Relaxed structures: Pm-3m YbIn(110) on Pm-3m NbRh3(110)

1 cell of YbIn(110) on 1 of NbRh3(110), with [001] along [001]; the film is strained by +3.2% and +3.2% in the plane and −1.4% along its normal. The learned potential PET-MAD placed the film on the substrate, for up to three pairs of terminations. DFT then relaxed up to 6 Å on each side of the interface, with the rest of the substrate held and the rest of the film rigid, and the same atoms of each slab alone.

The interface (5 In, 5 Nb, 15 Rh and 5 Yb atoms), relaxed in r2SCAN+rVV10:
30
Lattice="3.8597 0 0 0 5.4584 0 0 0 38.4" pbc="T T F"
Rh 3.858 5.45 6.673
Nb 0 2.726 6.754
Rh 1.93 1.375 7.852
Rh 1.928 4.073 7.851
Nb 3.859 0 9.28
Rh 3.859 2.725 9.271
Rh 1.93 1.361 10.644
Rh 1.93 4.092 10.646
Rh 0 0 12.01
Nb 0 2.729 12.01
Rh 1.93 1.365 13.375
Rh 1.93 4.094 13.375
Rh 0 2.729 14.737
Nb 0 5.458 14.764
Rh 1.93 1.366 16.055
Rh 1.93 4.09 16.06
Rh 0 0.001 17.432
Nb 0 2.726 17.546
Rh 1.93 1.363 18.761
Rh 1.93 4.108 18.763
Yb 0.001 0.042 20.476
In 1.933 2.756 21.033
In 1.935 0.642 23.411
Yb 0.005 3.372 23.578
Yb 0.005 0.442 26.153
In 1.935 3.171 26.153
Yb 0.003 3.174 28.784
In 1.935 0.447 28.955
In 1.93 3.179 31.458
Yb 0.004 0.446 31.648

The strained slab of Pm-3m YbIn(110) alone (5 In and 5 Yb atoms), relaxed in r2SCAN+rVV10:
10
Lattice="3.8597 0 0 0 5.4584 0 0 0 24" pbc="T T F"
Yb 0.009 0.508 6.675
In 1.939 3.231 6.659
In 1.939 0.491 9.318
Yb 0.009 3.215 9.325
Yb 0.009 0.441 11.992
In 1.939 3.17 11.992
Yb 0.007 3.173 14.623
In 1.939 0.446 14.795
In 1.934 3.178 17.297
Yb 0.008 0.445 17.488

The interface (5 In, 5 Nb, 15 Rh and 5 Yb atoms), relaxed in r2SCAN+rVV10:
30
Lattice="3.8597 0 0 0 5.4584 0 0 0 40.32" pbc="T T F"
Rh 1.936 4.482 7.35
Nb 0 0.073 8.578
Rh 0 2.753 8.589
Rh 1.929 1.392 9.898
Rh 1.931 4.101 9.91
Nb 3.859 2.731 11.229
Rh 0 0.003 11.259
Rh 1.93 1.357 12.625
Rh 1.93 4.09 12.617
Nb 0 0 13.969
Rh 0 2.729 13.969
Rh 1.93 1.371 15.331
Rh 1.93 4.102 15.323
Rh 0 0.024 16.681
Nb 0 2.734 16.733
Rh 1.93 1.395 18.071
Rh 1.93 4.103 18.05
Nb 0 0.077 19.345
Rh 0 2.735 19.441
Rh 1.931 4.356 20.673
Yb 1.93 1.727 21.571
In 0.001 4.548 22.432
In 0.001 1.667 24.536
Yb 1.931 4.402 24.838
Yb 1.931 1.752 27.387
In 0.001 4.481 27.387
Yb 1.929 4.484 30.018
In 0.001 1.757 30.189
In 3.856 4.489 32.692
Yb 1.93 1.756 32.882

The interface (5 In, 5 Nb, 15 Rh and 5 Yb atoms), relaxed in r2SCAN+rVV10:
30
Lattice="3.8597 0 0 0 5.4584 0 0 0 38.4" pbc="T T F"
Rh 1.931 1.336 6.602
Rh 1.933 4.115 6.603
Nb 0 0.002 7.787
Rh 0.001 2.73 7.893
Rh 1.93 1.363 9.217
Rh 1.929 4.095 9.218
Nb 0 2.732 10.544
Rh 0.001 0 10.579
Rh 1.93 1.365 11.916
Rh 1.93 4.094 11.916
Nb 0 0 13.281
Rh 0 2.729 13.281
Rh 1.93 1.358 14.65
Rh 1.93 4.09 14.657
Nb 0 2.736 15.998
Rh 0 5.454 15.986
Rh 1.93 1.399 17.418
Rh 1.93 4.113 17.48
Nb 0 0.015 18.538
Rh 0 2.713 18.773
Yb 1.93 3.684 20.714
In 0 1.086 21.181
In 0 3.256 23.521
Yb 1.929 0.537 23.685
In 0 0.779 26.262
Yb 1.93 3.508 26.262
Yb 1.927 0.782 28.893
In 0 3.514 29.065
In 3.855 0.787 31.567
Yb 1.929 3.512 31.758
